Relaxed surfaces of Tl8Al4Si2Se11Te3 (P1)

Miller indices refer to the conventional cell with roughly a = 6.9 Å, b = 7.0 Å, c = 19.1 Å, alpha = 96.4°, beta = 82.9°, gamma = 115.3°. A slab's termination, or an adsorbate's site, needn't be the most stable one. Unless it was free, the lattice is the bulk crystal's, which may come from another functional.

A (01-1) slab (8 Al, 22 Se, 4 Si, 6 Te and 16 Tl atoms), relaxed in r2SCAN+rVV10 with the first 21 atoms held:
56
Lattice="6.8389 0 0 0.8641 19.7627 0 0 0 26.4832" pbc="T T F"
Al 1.619 2.161 10.83
Si 0.49 5.008 10.994
Se 7.129 12.237 11.309
Te 4.137 1.676 11.357
Se 1.752 6.724 11.714
Tl 5.867 8.383 11.676
Tl 3.296 13.279 12.024
Se 4.516 17.455 12.021
Se 0.553 3.355 12.612
Tl 6.931 19.142 13.038
Tl 3.666 4.693 13.152
Tl 2.048 9.641 13.332
Tl 6.34 14.962 13.567
Se 5 10.964 13.999
Se 1.917 16.645 14.576
Tl 2.21 1.253 14.664
Se 3.921 7.538 14.903
Tl 6.65 5.827 15.013
Se 5.274 2.094 15.311
Te 1.411 12.655 15.258
Si 5.08 9.32 15.625
Tl 4.954 11.334 7.339
Tl 2.372 16.873 7.71
Se 1.063 12.699 7.821
Se 4.949 18.438 8.46
Tl 4.887 3.278 8.642
Se 6.866 9.289 8.823
Tl 2.646 7.556 8.909
Te 4.375 14.457 9.088
Se 1.349 3.891 9.159
Si 1.175 11.096 9.48
Al 6.888 13.928 9.609
Al 5.501 16.689 9.98
Te 3.518 10.509 10.112
Se 0.765 0.021 10.249
Se 0.944 16.014 10.336
Se 5.213 5.642 10.54
Al 3.93 19.195 10.48
Al 3.945 12.165 15.802
Al 2.488 14.897 16.115
Te 0.577 8.703 16.195
Se 5.466 18.069 16.257
Se 4.793 14.31 16.357
Se 2.315 3.866 16.543
Al 0.909 17.402 16.607
Al 5.48 0.393 17.005
Si 4.406 3.235 17.14
Se 4.195 10.437 17.458
Te 2.03 19.632 17.513
Tl 3.065 6.67 17.745
Se 5.666 4.972 17.798
Tl 0.542 11.321 18.068
Se 1.471 15.665 18.135
Se 4.477 1.622 18.791
Tl 4.043 17.243 18.896
Tl 0.819 2.933 19.091

A (010) slab (8 Al, 22 Se, 4 Si, 6 Te and 16 Tl atoms), relaxed in r2SCAN+rVV10 with the first 16 atoms held:
56
Lattice="6.8389 0 0 -2.1194 18.9702 0 0 0 27.1781" pbc="T T F"
Se 3.921 10.623 11.783
Si 5.08 12.542 11.89
Se 3.652 0.374 12.238
Tl -0.189 9.039 12.44
Te 0.582 12.196 12.65
Tl 6.067 2.299 12.655
Se 4.145 14.176 13.25
Tl 2.21 4.598 13.588
Tl 0.312 15.393 13.59
Se 5.274 5.603 13.929
Tl 3.357 17.484 14.507
Se 2.238 7.626 14.595
Tl 2.883 10.647 14.843
Se 1.053 0.433 14.917
Si 4.345 7.233 15.289
Se 5.607 9.09 15.416
Tl 4.806 4.588 7.134
Se 1.2 5.345 7.502
Tl -1.062 18.157 8.264
Se 5.018 7.337 8.373
Se 4.104 0.174 8.539
Tl 5.556 10.228 8.741
Si 0.329 6.946 8.941
Se 1.481 8.865 9.1
Al 1.581 4.203 9.574
Tl 1.963 12.112 9.702
Se 0.795 1.965 9.818
Se 4.972 13.548 9.812
Al 3.136 1.557 10.222
Te 4.124 3.982 10.24
Te 1.382 15.578 10.428
Al 2.487 17.951 10.543
Se 0.517 5.832 10.971
Tl 3.423 7.379 11.149
Al 3.874 15.248 11.1
Se 4.78 17.452 11.118
Se 4.624 2.309 16.038
Tl -0.828 12.368 16.043
Al 5.523 4.517 16.077
Se 2.034 13.916 16.247
Al 0.078 1.822 16.602
Te 1.184 4.195 16.739
Te -1.587 15.802 16.9
Al -0.573 18.214 16.931
Se 1.763 17.789 17.349
Se 4.439 6.216 17.365
Tl 0.745 7.604 17.359
Al 0.943 15.56 17.602
Se 1.122 10.88 18.099
Si 2.204 12.84 18.305
Tl 3.857 9.487 18.483
Se 0.575 0.631 18.611
Tl 3.633 1.611 18.889
Te 4.55 12.478 19.06
Se 1.281 14.459 19.698
Tl 4.381 15.55 20.006

A (1-20) slab (16 Al, 44 Se, 8 Si, 12 Te and 32 Tl atoms), relaxed in r2SCAN+rVV10 with the first 50 atoms held:
112
Lattice="12.4598 0 0 1.4106 19.0361 0 0 0 28.5753" pbc="T T F"
Se 10.19 17.823 11.612
Tl 3.793 17.682 11.856
Se 1.683 9.304 11.984
Se 7.486 12.435 12.034
Te 11.42 4.287 12.115
Tl 8.232 9.44 12.324
Tl 1.016 12.572 12.3
Al 10.944 15.668 12.257
Al 12.394 18.4 12.348
Tl 5.485 4.628 12.356
Si 9.641 12.901 12.493
Si 2.774 7.439 12.593
Tl 4.328 10.99 12.724
Tl 6.88 15.494 12.711
Al 12.459 1.946 12.753
Al 1.449 4.684 12.821
Tl 11.456 7.818 12.97
Te 13.435 16.052 12.965
Te 5.165 7.868 13.118
Se 10.83 11.103 13.135
Tl 8.613 2.652 13.245
Se 2.204 2.535 13.487
Se 9.706 14.624 14.042
Se 10.938 0.836 14.236
Se 4.142 14.191 14.188
Se 5.924 0.794 14.365
Se 1.667 6.487 14.387
Se 8.574 6.039 14.536
Se 3.6 18.15 15.106
Tl 9.662 18.008 15.35
Se 7.553 9.631 15.478
Se 13.356 12.761 15.528
Te 4.83 4.614 15.609
Tl 11.355 4.954 15.85
Tl 1.642 9.767 15.818
Tl 6.886 12.899 15.794
Al 4.354 15.995 15.751
Al 5.804 18.726 15.842
Si 3.052 13.228 15.987
Si 8.644 7.766 16.087
Al 5.869 2.273 16.247
Tl 10.198 11.317 16.218
Tl 12.75 15.821 16.205
Al 7.319 5.01 16.315
Tl 4.866 8.144 16.464
Te 6.845 16.378 16.459
Te 11.035 8.194 16.612
Se 4.24 11.429 16.629
Tl 2.023 2.978 16.739
Se 8.074 2.861 16.981
Se 4.717 13.557 7.266
Se 6.389 0.188 7.425
Se 9.298 5.403 7.597
Se 4.181 17.476 8.413
Tl 10.198 17.639 8.448
Te 5.471 4.032 8.643
Se 8.273 8.996 8.669
Tl 7.488 12.259 8.824
Al 5.074 15.33 8.814
Tl 12.069 4.399 8.899
Tl 2.369 9.194 8.927
Se 1.537 12.157 8.867
Al 6.416 18.076 8.975
Si 9.36 7.098 9.149
Si 3.732 12.585 9.094
Al 6.465 1.683 9.276
Al 7.984 4.347 9.302
Tl 1.294 15.264 9.473
Te 7.584 15.746 9.483
Tl 5.709 7.517 9.646
Tl 10.852 10.566 9.608
Te 11.759 7.535 9.683
Se 4.944 10.782 9.713
Se 8.682 2.193 10.028
Tl 2.836 2.327 10.096
Se 10.751 13.872 10.687
Se 3.958 14.263 10.694
Se 5.091 0.508 10.886
Se 12.49 0.475 10.854
Se 8.259 6.104 10.943
Se 2.693 5.722 11.03
Se 9.985 14.575 17.629
Se 3.126 14.942 17.552
Se 11.791 1.135 17.71
Se 4.365 1.157 17.745
Se 7.534 6.803 17.888
Se 1.952 6.459 17.956
Tl 2.97 18.32 18.488
Se 9.594 18.52 18.548
Se 1.028 9.96 18.934
Tl 7.557 10.132 18.926
Se 6.742 13.046 18.883
Tl 12.564 13.157 18.926
Te 10.705 4.923 19.103
Tl 4.526 5.229 19.124
Al 10.23 16.345 19.269
Al 11.821 18.98 19.304
Si 8.883 13.571 19.421
Al 11.874 2.601 19.625
Si 2.132 8.108 19.594
Tl 5.988 15.932 19.604
Tl 3.594 11.613 19.663
Al 0.747 5.365 19.768
Tl 10.888 8.525 19.93
Te 12.753 16.606 19.932
Te 4.547 8.506 20.028
Se 10.051 11.757 20.011
Tl 8.083 2.943 20.149
Se 1.651 3.223 20.18
Se 8.845 15.303 20.927
Se 10.517 1.418 21.173
Se 1.054 7.119 21.359

A (1-10) slab (8 Al, 22 Se, 4 Si, 6 Te and 16 Tl atoms), relaxed in r2SCAN+rVV10 with the first 17 atoms held:
56
Lattice="7.4659 0 0 0.4127 19.0838 0 0 0 26.0651" pbc="T T F"
Se 5.962 0.156 11.159
Al 1.612 4.146 11.162
Si 2.768 6.968 11.483
Se 2.061 2.049 12.178
Tl 3.923 10.6 12.202
Tl 5.395 4.307 12.637
Se 0.992 5.974 12.585
Te 4.614 7.532 13.049
Se 6.97 12.208 13.017
Tl 5.985 15.236 13.226
Se 2.934 13.801 13.298
Tl 7.624 9.262 13.724
Se 1.853 17.732 13.719
Si 1.171 12.797 14.412
Se 5.01 0.524 14.749
Al 2.31 15.629 14.716
Tl 0.36 2.514 14.951
Se 3.243 11.662 7.405
Se 6.776 13.114 7.441
Tl 2.561 14.717 7.733
Tl 3.891 8.747 7.992
Se 5.704 17.027 7.99
Si 5.05 12.131 8.63
Al 6.26 14.929 8.903
Se 1.851 18.927 8.901
Tl 4.152 1.889 9.427
Te 7.255 3.64 9.365
Al 7.34 17.733 9.56
Se 5.86 10.352 9.762
Se 3.51 5.247 10.129
Tl 1.106 11.954 10.054
Se 4.466 13.845 10.098
Tl 6.627 7.134 10.232
Se 1.925 8.74 10.388
Al 0.461 1.364 10.481
Te 0.703 15.458 10.638
Tl 3.611 17.256 10.87
Te 3.262 4.326 15.278
Al 3.455 18.402 15.414
Se 2.058 11.084 15.572
Tl 4.799 12.616 15.661
Se 0.413 14.521 15.747
Se 7.009 5.947 15.906
Tl 2.819 7.858 16.066
Al 4.059 2.035 16.348
Se 5.627 9.439 16.255
Te 4.132 16.118 16.516
Tl 7.243 17.87 16.457
Se 2.063 0.853 16.983
Al 5.175 4.836 17.015
Si 6.372 7.634 17.388
Se 5.699 2.729 17.921
Tl 7.551 11.132 17.967
Tl 1.388 4.856 18.205
Se 4.624 6.621 18.509
Te 0.827 8.115 18.869

A (-111) slab (8 Al, 22 Se, 4 Si, 6 Te and 16 Tl atoms), relaxed in r2SCAN+rVV10 with the first 23 atoms held:
56
Lattice="7.4659 0 0 3.9443 20.6049 0 0 0 24.1485" pbc="T T F"
Se 8.458 6.446 10.111
Te 4.614 8.072 10.116
Tl 7.624 9.923 10.276
Se 5.962 0.462 10.386
Tl 5.395 4.862 10.632
Se 7.895 15.554 10.732
Se 2.061 2.566 10.829
Tl 7.095 19.094 10.753
Te 4.161 17.316 10.985
Tl 4.66 13.853 11.537
Se 9.465 12.188 11.561
Se 5.54 10.795 12.587
Tl 2.772 9.146 12.727
Te 3.294 5.571 13.102
Se 5.384 20.344 13.267
Tl 7.826 3.795 13.358
Se 7.039 7.334 13.365
Tl 9.516 17.81 13.499
Se 5.01 1.829 13.726
Tl 7.455 13.073 13.825
Se 6.466 16.453 13.973
Si 6.3 9.386 14.161
Se 3.035 14.846 14.153
Se 1.92 8.644 7.32
Tl 6.699 6.944 7.542
Te 7.245 3.286 7.669
Se 3.488 5.103 7.944
Se 9.253 18.077 7.921
Tl 4.14 1.66 8.249
Tl 5.954 15.567 8.304
Se 5.403 20.123 8.344
Se 2.832 14.183 8.49
Si 2.733 7.148 8.744
Tl 3.643 10.846 8.749
Se 6.863 12.56 8.855
Al 1.603 4.295 9.221
Al 10.861 19.186 9.261
Al 0.461 1.433 9.4
Al 9.754 16.335 9.405
Si 8.593 13.499 9.919
Al 3.043 0.856 14.702
Al 5.162 6.554 14.67
Al 4.05 3.712 14.841
Al 5.848 18.607 14.861
Tl 3.94 12.13 15.369
Si 4.729 15.749 15.359
Se 4.557 8.703 15.542
Te 8.144 10.364 15.509
Se 2.048 2.77 15.768
Tl 1.478 7.098 15.824
Tl 6.828 0.605 15.85
Se 3.962 17.797 16.132
Se 5.662 4.832 16.176
Te 7.67 19.598 16.424
Tl 8.245 15.944 16.542
Se 5.578 14.329 16.837

A (01-2) slab (8 Al, 22 Se, 4 Si, 6 Te and 16 Tl atoms), relaxed in r2SCAN+rVV10 with the first 30 atoms held:
56
Lattice="6.8389 0 0 -2.9914 22.4279 0 0 0 29.083" pbc="T T F"
Tl 5.194 1.738 11.591
Tl -0.56 14.028 12.34
Se 1.419 2.37 12.444
Se -2.247 20.809 12.369
Al 0.049 20.138 12.484
Tl 5.031 10.171 12.603
Tl 2.794 6.042 13.178
Se 0.065 7.718 13.539
Se 0.66 18.045 13.479
Al 1.619 0.241 13.554
Se 1.145 11.26 13.606
Te 1.146 22.058 13.929
Se 5.221 3.653 14.144
Tl 2.485 15.224 14.284
Si 0.49 2.934 14.49
Si 1.224 9.234 14.721
Tl 3.075 19.39 14.918
Te 3.565 8.517 15.149
Te 4.395 12.543 15.279
Se 0.553 0.902 15.595
Al 0.072 11.921 15.646
Se 1.752 4.389 15.653
Se -1.939 16.568 15.714
Tl 5.867 5.995 16.069
Tl 3.666 2.042 16.48
Al -1.337 14.469 16.705
Se 0.29 9.802 16.77
Se 0.958 13.787 16.815
Tl -0.781 20.748 16.994
Tl 3.296 10.61 17.743
Tl 1.258 13.45 7.268
Se 4.133 14.717 8.114
Se 3.226 11.108 8.18
Tl 5.27 9.249 9.11
Tl -1.435 18.656 9.134
Si 4.32 12.722 9.268
Te -0.174 11.998 9.768
Te 0.569 15.988 9.832
Al 3.096 15.382 10.173
Se 1.089 19.997 10.339
Se 3.363 13.288 11.313
Al 1.667 17.9 11.309
Se 3.96 17.189 11.462
Se 1.609 17.419 17.774
Se 2.268 21.294 17.828
Al 3.905 16.721 17.891
Se 4.482 14.624 18.861
Al 2.474 19.239 19.044
Se 2.218 0.223 19.423
Te -1.833 18.622 19.392
Si 1.351 21.966 19.849
Tl 3.312 2.91 19.995
Tl 0.162 15.944 20.086
Se 5.52 1.18 20.802
Se 1.477 20.017 21.082
Tl -2.337 21.28 21.696

A (01-1) slab (12 Al, 33 Se, 6 Si, 9 Te and 24 Tl atoms), relaxed in r2SCAN+rVV10 with the first 34 atoms held:
84
Lattice="6.8389 0 0 0.8641 19.7627 0 0 0 32.6148" pbc="T T F"
Se 0.553 3.355 12.612
Tl 6.931 19.142 13.038
Tl 3.666 4.693 13.152
Tl 2.048 9.641 13.332
Tl 6.34 14.962 13.567
Se 5 10.964 13.999
Se 1.917 16.645 14.576
Tl 2.21 1.253 14.664
Se 3.921 7.538 14.903
Tl 6.65 5.827 15.013
Se 5.274 2.094 15.311
Te 1.411 12.655 15.258
Si 5.08 9.32 15.625
Al 3.927 12.157 15.78
Al 2.518 14.898 16.103
Te 0.582 8.747 16.232
Se 5.464 18 16.33
Se 4.814 14.272 16.394
Se 2.238 3.793 16.596
Al 0.921 17.385 16.624
Al 5.474 0.35 16.962
Si 4.345 3.197 17.125
Se 4.145 10.426 17.44
Te 2.018 19.628 17.489
Se 5.607 4.914 17.846
Tl 2.883 6.572 17.807
Tl 7.151 11.469 18.156
Se 1.532 15.644 18.153
Se 4.408 1.544 18.744
Tl 3.947 17.331 19.17
Tl 0.683 2.882 19.283
Tl 5.903 7.831 19.463
Tl 3.357 13.151 19.699
Se 2.017 9.153 20.13
Tl 4.912 11.311 7.283
Se 1.019 12.64 7.743
Tl 1.867 17.669 7.877
Se 4.958 18.459 8.445
Tl 4.8 3.444 8.596
Se 6.82 9.228 8.775
Tl 2.613 7.535 8.867
Te 4.326 14.474 8.976
Se 1.27 3.901 9.13
Si 1.122 11.049 9.407
Al 6.814 13.89 9.507
Al 5.44 16.651 9.932
Te 3.469 10.466 10.056
Se 0.811 0 10.291
Se 0.893 15.966 10.265
Al 4.022 19.233 10.49
Se 5.194 5.698 10.586
Al 1.606 2.19 10.789
Si 0.46 5.017 10.999
Se 7.068 12.2 11.213
Te 4.16 1.767 11.29
Se 1.764 6.714 11.692
Tl 5.894 8.491 11.691
Tl 3.285 13.257 11.876
Se 4.534 17.459 12.007
Se 5.759 14.836 20.698
Tl 6.967 19.225 20.937
Se 0.946 5.748 21.021
Tl 3.68 3.957 21.115
Te 5.239 10.77 21.392
Se 2.408 0.286 21.521
Si 2.123 7.512 21.771
Al 0.939 10.323 21.934
Al 6.259 13.051 22.204
Te 4.448 6.861 22.323
Se 1.76 12.506 22.432
Se 2.542 16.296 22.448
Se 6.263 2.08 22.707
Al 4.831 15.617 22.771
Al 3.461 18.361 23.237
Si 1.518 1.45 23.317
Se 1.245 8.633 23.609
Te 5.957 17.773 23.761
Tl 6.999 4.87 23.888
Se 2.77 3.203 23.95
Tl 4.455 9.435 24.225
Se 5.312 13.805 24.253
Tl 1.552 14.626 24.843
Se 2.43 19.627 24.987
Tl 4.753 1.122 25.244
